Relaxed structures from a DFT study of Si(CH3)2(OC(CF3)(CHC(CF3)(O))) adsorbed on Ir(111)

They can include metastable forms and reference structures, such as a clean host or a free molecule. Learned potentials proposed many of the starting structures, and made any amorphous part.

A slab (C7F6H7Ir150O2Si), relaxed in rev-vdW-DF2 with the first 100 atoms held:
173
Lattice="13.643 0 0 -6.8215 11.8152 0 0 0 30" pbc="T T F"
Ir 1.364 0.788 6
Ir 4.093 0.788 6
Ir 6.821 0.788 6
Ir 9.55 0.788 6
Ir 12.279 0.788 6
Ir 0 3.151 6
Ir 2.729 3.151 6
Ir 5.457 3.151 6
Ir 8.186 3.151 6
Ir 10.914 3.151 6
Ir -1.364 5.514 6
Ir 1.364 5.514 6
Ir 4.093 5.514 6
Ir 6.822 5.514 6
Ir 9.55 5.514 6
Ir -2.729 7.877 6
Ir 0 7.877 6
Ir 2.729 7.877 6
Ir 5.457 7.877 6
Ir 8.186 7.877 6
Ir -4.093 10.24 6
Ir -1.364 10.24 6
Ir 1.364 10.24 6
Ir 4.093 10.24 6
Ir 6.822 10.24 6
Ir 0 0 8.228
Ir 2.729 0 8.228
Ir 5.457 0 8.228
Ir 8.186 0 8.228
Ir 10.914 0 8.228
Ir -1.364 2.363 8.228
Ir 1.364 2.363 8.228
Ir 4.093 2.363 8.228
Ir 6.822 2.363 8.228
Ir 9.55 2.363 8.228
Ir -2.729 4.726 8.228
Ir 0 4.726 8.228
Ir 2.729 4.726 8.228
Ir 5.457 4.726 8.228
Ir 8.186 4.726 8.228
Ir -4.093 7.089 8.228
Ir -1.364 7.089 8.228
Ir 1.364 7.089 8.228
Ir 4.093 7.089 8.228
Ir 6.821 7.089 8.228
Ir -5.457 9.452 8.228
Ir -2.729 9.452 8.228
Ir 0 9.452 8.228
Ir 2.729 9.452 8.228
Ir 5.457 9.452 8.228
Ir 0 1.575 10.456
Ir 2.729 1.575 10.456
Ir 5.457 1.575 10.456
Ir 8.186 1.575 10.456
Ir 10.914 1.575 10.456
Ir -1.364 3.938 10.456
Ir 1.364 3.938 10.456
Ir 4.093 3.938 10.456
Ir 6.822 3.938 10.456
Ir 9.55 3.938 10.456
Ir -2.729 6.301 10.456
Ir 0 6.301 10.456
Ir 2.729 6.301 10.456
Ir 5.457 6.301 10.456
Ir 8.186 6.301 10.456
Ir -4.093 8.665 10.456
Ir -1.364 8.665 10.456
Ir 1.364 8.665 10.456
Ir 4.093 8.665 10.456
Ir 6.821 8.665 10.456
Ir -5.457 11.027 10.456
Ir -2.729 11.027 10.456
Ir 0 11.027 10.456
Ir 2.729 11.027 10.456
Ir 5.457 11.027 10.456
Ir 1.364 0.788 12.684
Ir 4.093 0.788 12.684
Ir 6.821 0.788 12.684
Ir 9.55 0.788 12.684
Ir 12.279 0.788 12.684
Ir 0 3.151 12.684
Ir 2.729 3.151 12.684
Ir 5.457 3.151 12.684
Ir 8.186 3.151 12.684
Ir 10.914 3.151 12.684
Ir -1.364 5.514 12.684
Ir 1.364 5.514 12.684
Ir 4.093 5.514 12.684
Ir 6.822 5.514 12.684
Ir 9.55 5.514 12.684
Ir -2.729 7.877 12.684
Ir 0 7.877 12.684
Ir 2.729 7.877 12.684
Ir 5.457 7.877 12.684
Ir 8.186 7.877 12.684
Ir -4.093 10.24 12.684
Ir -1.364 10.24 12.684
Ir 1.364 10.24 12.684
Ir 4.093 10.24 12.684
Ir 6.822 10.24 12.684
Ir 2.735 -0.001 14.89
Ir -1.362 2.362 14.895
Ir 1.367 2.362 14.901
Ir 4.095 2.372 14.905
Ir 6.822 2.365 14.9
Ir 9.551 2.362 14.9
Ir -2.726 4.727 14.895
Ir 0.009 4.732 14.901
Ir 2.731 4.738 14.913
Ir 5.45 4.738 14.901
Ir 8.183 4.727 14.896
Ir -4.094 7.091 14.897
Ir -1.35 7.088 14.902
Ir 1.39 7.082 14.949
Ir 4.081 7.078 14.92
Ir 6.81 7.084 14.912
Ir 0.011 9.449 14.897
Ir 2.745 9.424 14.945
Ir 5.437 9.438 14.93
Ir -2.718 9.45 14.898
Ir 8.184 9.451 14.898
Ir -6.82 11.81 14.891
Ir -1.356 11.811 14.897
Ir 1.37 11.805 14.894
Ir 4.092 11.807 14.904
Ir -0.002 1.572 17.084
Ir 2.732 1.565 17.081
Ir 5.459 1.575 17.084
Ir 8.188 1.581 17.085
Ir 10.915 1.584 17.084
Ir -1.376 3.933 17.08
Ir 1.344 3.911 17.071
Ir 4.099 3.902 17.063
Ir 6.827 3.937 17.078
Ir 9.552 3.94 17.081
Ir -2.735 6.3 17.083
Ir -0.035 6.293 17.084
Ir 8.201 6.297 17.077
Ir -4.079 8.669 17.083
Ir -1.376 8.667 17.074
Ir 6.872 8.695 17.065
Ir -5.446 11.038 17.08
Ir -2.727 11.032 17.08
Ir -0.01 11.043 17.079
Ir 2.731 11.059 17.077
Ir 5.474 11.059 17.082
Ir 5.499 6.325 17.167
Ir 1.342 8.699 17.165
Ir 4.126 8.688 17.15
Ir 2.656 6.25 17.363
C 4.933 6.93 19.149
O 4.61 8.265 19.076
C 3.774 5.989 19.231
H 4.046 4.956 19.482
C 2.426 6.394 19.559
Si 1.299 8.943 19.552
F 1.78 4.071 19.884
H 3.258 10.463 19.936
H -1.022 8.043 19.967
F 7.066 7.467 20.117
O 2.18 7.6 20.112
F 0.239 5.608 20.157
H -0.938 9.81 20.202
H 1.704 11.325 20.175
C 1.562 5.352 20.289
F 6.347 5.411 20.349
C 5.96 6.709 20.271
C 2.233 10.372 20.325
C -0.398 8.862 20.355
H -0.265 8.71 21.44
H 2.304 10.184 21.411
F 5.409 7.036 21.468
F 1.848 5.39 21.61

A slab (C7F6H7Ir150O2Si), relaxed in rev-vdW-DF2 with the first 100 atoms held:
173
Lattice="13.643 0 0 -6.8215 11.8152 0 0 0 30" pbc="T T F"
Ir 1.364 0.788 6
Ir 4.093 0.788 6
Ir 6.821 0.788 6
Ir 9.55 0.788 6
Ir 12.279 0.788 6
Ir 0 3.151 6
Ir 2.729 3.151 6
Ir 5.457 3.151 6
Ir 8.186 3.151 6
Ir 10.914 3.151 6
Ir -1.364 5.514 6
Ir 1.364 5.514 6
Ir 4.093 5.514 6
Ir 6.822 5.514 6
Ir 9.55 5.514 6
Ir -2.729 7.877 6
Ir 0 7.877 6
Ir 2.729 7.877 6
Ir 5.457 7.877 6
Ir 8.186 7.877 6
Ir -4.093 10.24 6
Ir -1.364 10.24 6
Ir 1.364 10.24 6
Ir 4.093 10.24 6
Ir 6.822 10.24 6
Ir 0 0 8.228
Ir 2.729 0 8.228
Ir 5.457 0 8.228
Ir 8.186 0 8.228
Ir 10.914 0 8.228
Ir -1.364 2.363 8.228
Ir 1.364 2.363 8.228
Ir 4.093 2.363 8.228
Ir 6.822 2.363 8.228
Ir 9.55 2.363 8.228
Ir -2.729 4.726 8.228
Ir 0 4.726 8.228
Ir 2.729 4.726 8.228
Ir 5.457 4.726 8.228
Ir 8.186 4.726 8.228
Ir -4.093 7.089 8.228
Ir -1.364 7.089 8.228
Ir 1.364 7.089 8.228
Ir 4.093 7.089 8.228
Ir 6.821 7.089 8.228
Ir -5.457 9.452 8.228
Ir -2.729 9.452 8.228
Ir 0 9.452 8.228
Ir 2.729 9.452 8.228
Ir 5.457 9.452 8.228
Ir 0 1.575 10.456
Ir 2.729 1.575 10.456
Ir 5.457 1.575 10.456
Ir 8.186 1.575 10.456
Ir 10.914 1.575 10.456
Ir -1.364 3.938 10.456
Ir 1.364 3.938 10.456
Ir 4.093 3.938 10.456
Ir 6.822 3.938 10.456
Ir 9.55 3.938 10.456
Ir -2.729 6.301 10.456
Ir 0 6.301 10.456
Ir 2.729 6.301 10.456
Ir 5.457 6.301 10.456
Ir 8.186 6.301 10.456
Ir -4.093 8.665 10.456
Ir -1.364 8.665 10.456
Ir 1.364 8.665 10.456
Ir 4.093 8.665 10.456
Ir 6.821 8.665 10.456
Ir -5.457 11.027 10.456
Ir -2.729 11.027 10.456
Ir 0 11.027 10.456
Ir 2.729 11.027 10.456
Ir 5.457 11.027 10.456
Ir 1.364 0.788 12.684
Ir 4.093 0.788 12.684
Ir 6.821 0.788 12.684
Ir 9.55 0.788 12.684
Ir 12.279 0.788 12.684
Ir 0 3.151 12.684
Ir 2.729 3.151 12.684
Ir 5.457 3.151 12.684
Ir 8.186 3.151 12.684
Ir 10.914 3.151 12.684
Ir -1.364 5.514 12.684
Ir 1.364 5.514 12.684
Ir 4.093 5.514 12.684
Ir 6.822 5.514 12.684
Ir 9.55 5.514 12.684
Ir -2.729 7.877 12.684
Ir 0 7.877 12.684
Ir 2.729 7.877 12.684
Ir 5.457 7.877 12.684
Ir 8.186 7.877 12.684
Ir -4.093 10.24 12.684
Ir -1.364 10.24 12.684
Ir 1.364 10.24 12.684
Ir 4.093 10.24 12.684
Ir 6.822 10.24 12.684
Ir 0.002 0.016 14.929
Ir 10.922 0.001 14.903
Ir -1.351 2.366 14.932
Ir 1.351 2.365 14.921
Ir 4.089 2.363 14.896
Ir 6.823 2.362 14.892
Ir 9.556 2.364 14.897
Ir -2.708 4.721 14.908
Ir 2.715 4.722 14.922
Ir 5.46 4.73 14.888
Ir 8.194 4.726 14.896
Ir -4.083 7.083 14.904
Ir -1.355 7.076 14.9
Ir 1.361 7.08 14.903
Ir 4.09 7.087 14.904
Ir 6.825 7.091 14.895
Ir -2.724 9.442 14.902
Ir 0.003 9.443 14.898
Ir 2.728 9.444 14.902
Ir -5.458 9.453 14.899
Ir 5.459 9.454 14.9
Ir -4.096 11.812 14.891
Ir -1.362 11.81 14.898
Ir 1.367 11.811 14.896
Ir 0.003 4.709 14.966
Ir 2.764 1.533 17.054
Ir 10.876 1.54 17.067
Ir 5.463 1.576 17.079
Ir 8.172 1.571 17.075
Ir 4.13 3.943 17.064
Ir 6.824 3.937 17.081
Ir 9.531 3.948 17.066
Ir 1.417 3.959 17.14
Ir -2.743 6.309 17.076
Ir 2.749 6.326 17.081
Ir 5.466 6.302 17.083
Ir 8.178 6.303 17.082
Ir -4.097 8.665 17.086
Ir -1.364 8.672 17.078
Ir 1.365 8.669 17.087
Ir 4.097 8.668 17.088
Ir 6.823 8.661 17.083
Ir -5.444 11.011 17.083
Ir -2.724 11.019 17.083
Ir 0.002 11.026 17.081
Ir 2.722 11.017 17.085
Ir 5.453 11.014 17.087
Ir -0.008 1.579 17.217
Ir -1.418 3.914 17.222
Ir -0.013 6.323 17.183
O 1.771 3.46 19.187
C -0.286 2.234 19.288
C -1.151 3.519 19.301
C 1.098 2.464 19.598
Si -0.223 6.167 19.569
H -0.72 1.387 19.83
F 10.604 2.048 19.778
H -2.6 6.904 19.933
O -0.536 4.559 19.988
C 11.226 3.212 20.143
F 10.306 4.199 20.084
H 2.219 5.972 20.076
H -1.464 8.262 20.134
C -1.61 7.187 20.324
H 1.616 7.626 20.372
F 3.133 1.54 20.459
C 1.374 6.556 20.469
F 1.33 0.314 20.628
C 1.803 1.579 20.646
F 11.56 3.055 21.445
H -1.612 7.019 21.415
H 1.257 6.319 21.54
F 1.563 2.095 21.875

A slab (C7F6H7Ir150O2Si), relaxed in rev-vdW-DF2 with the first 100 atoms held:
173
Lattice="13.643 0 0 -6.8215 11.8152 0 0 0 30" pbc="T T F"
Ir 1.364 0.788 6
Ir 4.093 0.788 6
Ir 6.821 0.788 6
Ir 9.55 0.788 6
Ir 12.279 0.788 6
Ir 0 3.151 6
Ir 2.729 3.151 6
Ir 5.457 3.151 6
Ir 8.186 3.151 6
Ir 10.914 3.151 6
Ir -1.364 5.514 6
Ir 1.364 5.514 6
Ir 4.093 5.514 6
Ir 6.822 5.514 6
Ir 9.55 5.514 6
Ir -2.729 7.877 6
Ir 0 7.877 6
Ir 2.729 7.877 6
Ir 5.457 7.877 6
Ir 8.186 7.877 6
Ir -4.093 10.24 6
Ir -1.364 10.24 6
Ir 1.364 10.24 6
Ir 4.093 10.24 6
Ir 6.822 10.24 6
Ir 0 0 8.228
Ir 2.729 0 8.228
Ir 5.457 0 8.228
Ir 8.186 0 8.228
Ir 10.914 0 8.228
Ir -1.364 2.363 8.228
Ir 1.364 2.363 8.228
Ir 4.093 2.363 8.228
Ir 6.822 2.363 8.228
Ir 9.55 2.363 8.228
Ir -2.729 4.726 8.228
Ir 0 4.726 8.228
Ir 2.729 4.726 8.228
Ir 5.457 4.726 8.228
Ir 8.186 4.726 8.228
Ir -4.093 7.089 8.228
Ir -1.364 7.089 8.228
Ir 1.364 7.089 8.228
Ir 4.093 7.089 8.228
Ir 6.821 7.089 8.228
Ir -5.457 9.452 8.228
Ir -2.729 9.452 8.228
Ir 0 9.452 8.228
Ir 2.729 9.452 8.228
Ir 5.457 9.452 8.228
Ir 0 1.575 10.456
Ir 2.729 1.575 10.456
Ir 5.457 1.575 10.456
Ir 8.186 1.575 10.456
Ir 10.914 1.575 10.456
Ir -1.364 3.938 10.456
Ir 1.364 3.938 10.456
Ir 4.093 3.938 10.456
Ir 6.822 3.938 10.456
Ir 9.55 3.938 10.456
Ir -2.729 6.301 10.456
Ir 0 6.301 10.456
Ir 2.729 6.301 10.456
Ir 5.457 6.301 10.456
Ir 8.186 6.301 10.456
Ir -4.093 8.665 10.456
Ir -1.364 8.665 10.456
Ir 1.364 8.665 10.456
Ir 4.093 8.665 10.456
Ir 6.821 8.665 10.456
Ir -5.457 11.027 10.456
Ir -2.729 11.027 10.456
Ir 0 11.027 10.456
Ir 2.729 11.027 10.456
Ir 5.457 11.027 10.456
Ir 1.364 0.788 12.684
Ir 4.093 0.788 12.684
Ir 6.821 0.788 12.684
Ir 9.55 0.788 12.684
Ir 12.279 0.788 12.684
Ir 0 3.151 12.684
Ir 2.729 3.151 12.684
Ir 5.457 3.151 12.684
Ir 8.186 3.151 12.684
Ir 10.914 3.151 12.684
Ir -1.364 5.514 12.684
Ir 1.364 5.514 12.684
Ir 4.093 5.514 12.684
Ir 6.822 5.514 12.684
Ir 9.55 5.514 12.684
Ir -2.729 7.877 12.684
Ir 0 7.877 12.684
Ir 2.729 7.877 12.684
Ir 5.457 7.877 12.684
Ir 8.186 7.877 12.684
Ir -4.093 10.24 12.684
Ir -1.364 10.24 12.684
Ir 1.364 10.24 12.684
Ir 4.093 10.24 12.684
Ir 6.822 10.24 12.684
Ir 0.003 0.005 14.893
Ir 2.738 0.009 14.912
Ir 8.171 -0.001 14.899
Ir 10.906 0.001 14.9
Ir 1.393 2.346 14.943
Ir 4.093 2.348 14.93
Ir 6.812 2.348 14.908
Ir -1.36 2.364 14.896
Ir 9.543 2.359 14.904
Ir -2.723 4.723 14.893
Ir 0.004 4.721 14.901
Ir 2.729 4.715 14.902
Ir 5.457 4.719 14.897
Ir 8.187 4.722 14.893
Ir -4.089 7.086 14.887
Ir -1.363 7.095 14.903
Ir 1.361 7.093 14.902
Ir 4.091 7.087 14.895
Ir 6.823 7.087 14.889
Ir -5.453 9.453 14.896
Ir -2.722 9.47 14.929
Ir -0.003 9.461 14.903
Ir 2.721 9.454 14.897
Ir 5.455 9.453 14.896
Ir 5.439 0.007 14.969
Ir -5.517 11.006 17.049
Ir -0.028 1.577 17.079
Ir 8.203 1.584 17.075
Ir 10.919 1.579 17.086
Ir -1.37 3.939 17.082
Ir 9.558 3.946 17.081
Ir 1.357 3.954 17.087
Ir 4.079 3.988 17.067
Ir 6.845 3.962 17.061
Ir -2.734 6.295 17.083
Ir 0 6.296 17.088
Ir 2.722 6.312 17.085
Ir 5.458 6.316 17.072
Ir 8.184 6.304 17.08
Ir -4.104 8.629 17.067
Ir -1.356 8.637 17.08
Ir 1.367 8.662 17.086
Ir 4.091 8.663 17.078
Ir 6.814 8.657 17.077
Ir -2.756 10.991 17.139
Ir 2.731 11.024 17.077
Ir 5.438 11.027 17.08
Ir 5.495 1.644 17.217
Ir 0.023 11.023 17.18
Ir 2.721 1.577 17.327
O -3.354 11.133 19.096
C 2.898 0.509 19.312
C 3.646 1.732 19.317
C 5.16 1.673 19.332
Si -0.032 11.204 19.578
H 3.181 2.58 19.828
F 5.123 4.063 19.818
O 5.649 0.559 19.999
H 8.759 0.894 19.991
H -1.608 9.315 20.027
F -5.937 11.204 19.994
F 7.032 3.015 20.073
H 2.388 10.99 20.145
C 5.69 2.87 20.162
C 1.712 0.418 20.284
F 0.977 1.553 20.317
H 0.091 8.841 20.325
C -0.643 9.654 20.433
C 1.597 11.728 20.354
H 1.46 11.792 21.448
F 2.193 0.206 21.533
F 5.396 2.686 21.471
H -0.778 9.862 21.508

A slab (C7F6H7Ir150O2Si), relaxed in rev-vdW-DF2 with the first 100 atoms held:
173
Lattice="13.643 0 0 -6.8215 11.8152 0 0 0 30" pbc="T T F"
Ir 1.364 0.788 6
Ir 4.093 0.788 6
Ir 6.821 0.788 6
Ir 9.55 0.788 6
Ir 12.279 0.788 6
Ir 0 3.151 6
Ir 2.729 3.151 6
Ir 5.457 3.151 6
Ir 8.186 3.151 6
Ir 10.914 3.151 6
Ir -1.364 5.514 6
Ir 1.364 5.514 6
Ir 4.093 5.514 6
Ir 6.822 5.514 6
Ir 9.55 5.514 6
Ir -2.729 7.877 6
Ir 0 7.877 6
Ir 2.729 7.877 6
Ir 5.457 7.877 6
Ir 8.186 7.877 6
Ir -4.093 10.24 6
Ir -1.364 10.24 6
Ir 1.364 10.24 6
Ir 4.093 10.24 6
Ir 6.822 10.24 6
Ir 0 0 8.228
Ir 2.729 0 8.228
Ir 5.457 0 8.228
Ir 8.186 0 8.228
Ir 10.914 0 8.228
Ir -1.364 2.363 8.228
Ir 1.364 2.363 8.228
Ir 4.093 2.363 8.228
Ir 6.822 2.363 8.228
Ir 9.55 2.363 8.228
Ir -2.729 4.726 8.228
Ir 0 4.726 8.228
Ir 2.729 4.726 8.228
Ir 5.457 4.726 8.228
Ir 8.186 4.726 8.228
Ir -4.093 7.089 8.228
Ir -1.364 7.089 8.228
Ir 1.364 7.089 8.228
Ir 4.093 7.089 8.228
Ir 6.821 7.089 8.228
Ir -5.457 9.452 8.228
Ir -2.729 9.452 8.228
Ir 0 9.452 8.228
Ir 2.729 9.452 8.228
Ir 5.457 9.452 8.228
Ir 0 1.575 10.456
Ir 2.729 1.575 10.456
Ir 5.457 1.575 10.456
Ir 8.186 1.575 10.456
Ir 10.914 1.575 10.456
Ir -1.364 3.938 10.456
Ir 1.364 3.938 10.456
Ir 4.093 3.938 10.456
Ir 6.822 3.938 10.456
Ir 9.55 3.938 10.456
Ir -2.729 6.301 10.456
Ir 0 6.301 10.456
Ir 2.729 6.301 10.456
Ir 5.457 6.301 10.456
Ir 8.186 6.301 10.456
Ir -4.093 8.665 10.456
Ir -1.364 8.665 10.456
Ir 1.364 8.665 10.456
Ir 4.093 8.665 10.456
Ir 6.821 8.665 10.456
Ir -5.457 11.027 10.456
Ir -2.729 11.027 10.456
Ir 0 11.027 10.456
Ir 2.729 11.027 10.456
Ir 5.457 11.027 10.456
Ir 1.364 0.788 12.684
Ir 4.093 0.788 12.684
Ir 6.821 0.788 12.684
Ir 9.55 0.788 12.684
Ir 12.279 0.788 12.684
Ir 0 3.151 12.684
Ir 2.729 3.151 12.684
Ir 5.457 3.151 12.684
Ir 8.186 3.151 12.684
Ir 10.914 3.151 12.684
Ir -1.364 5.514 12.684
Ir 1.364 5.514 12.684
Ir 4.093 5.514 12.684
Ir 6.822 5.514 12.684
Ir 9.55 5.514 12.684
Ir -2.729 7.877 12.684
Ir 0 7.877 12.684
Ir 2.729 7.877 12.684
Ir 5.457 7.877 12.684
Ir 8.186 7.877 12.684
Ir -4.093 10.24 12.684
Ir -1.364 10.24 12.684
Ir 1.364 10.24 12.684
Ir 4.093 10.24 12.684
Ir 6.822 10.24 12.684
Ir 0 0.001 14.898
Ir -1.363 2.37 14.902
Ir 1.366 2.358 14.907
Ir 4.095 2.354 14.895
Ir 6.823 2.359 14.908
Ir 9.555 2.369 14.904
Ir -2.719 4.746 14.918
Ir 0.001 4.743 14.925
Ir 2.728 4.719 14.894
Ir 5.463 4.722 14.895
Ir 8.196 4.726 14.9
Ir -4.075 7.082 14.915
Ir -1.355 7.081 14.915
Ir 1.359 7.084 14.913
Ir 4.092 7.088 14.899
Ir 6.828 7.089 14.895
Ir 0 9.433 14.943
Ir 2.699 9.434 14.946
Ir -5.458 9.454 14.884
Ir -2.732 9.457 14.896
Ir 5.45 9.453 14.891
Ir -4.089 11.81 14.893
Ir -1.374 11.806 14.905
Ir 1.36 11.812 14.901
Ir 4.088 11.812 14.896
Ir -4.164 8.668 17.048
Ir -0.006 1.569 17.085
Ir 2.735 1.567 17.084
Ir 5.457 1.58 17.09
Ir 8.195 1.59 17.09
Ir 10.911 1.57 17.088
Ir -1.372 3.899 17.078
Ir 1.383 3.902 17.079
Ir 4.104 3.925 17.078
Ir 6.823 3.939 17.084
Ir 9.549 3.946 17.092
Ir 2.786 6.276 17.057
Ir 5.474 6.299 17.08
Ir 8.183 6.29 17.083
Ir -1.388 8.71 17.053
Ir 4.105 8.664 17.078
Ir 6.801 8.671 17.078
Ir -5.476 11.036 17.073
Ir 2.735 11.045 17.09
Ir 5.453 11.025 17.081
Ir 0.024 11.074 17.074
Ir -2.735 6.361 17.235
Ir 1.356 8.664 17.173
Ir -2.747 11.024 17.213
Ir 0.046 6.227 17.263
O -1.852 8.484 19.144
C -2.093 7.065 19.17
O 0.924 8.247 19.157
C -0.769 6.376 19.25
C 0.568 6.959 19.281
Si -2.513 10.144 19.416
H -0.83 5.391 19.719
F 2.84 6.444 19.913
H -0.128 10.722 19.896
H -4.911 9.628 20.009
F 1.358 4.867 20.232
C 1.541 6.209 20.215
F 9.377 7.153 20.203
C -3.006 6.694 20.345
C -1.094 10.854 20.409
F -3.068 5.355 20.508
C -4.049 10.115 20.482
H 5.565 0.115 20.571
H -4.315 11.17 20.664
H -1.034 10.347 21.386
F 1.34 6.658 21.479
F -2.519 7.223 21.506
H -3.846 9.635 21.451
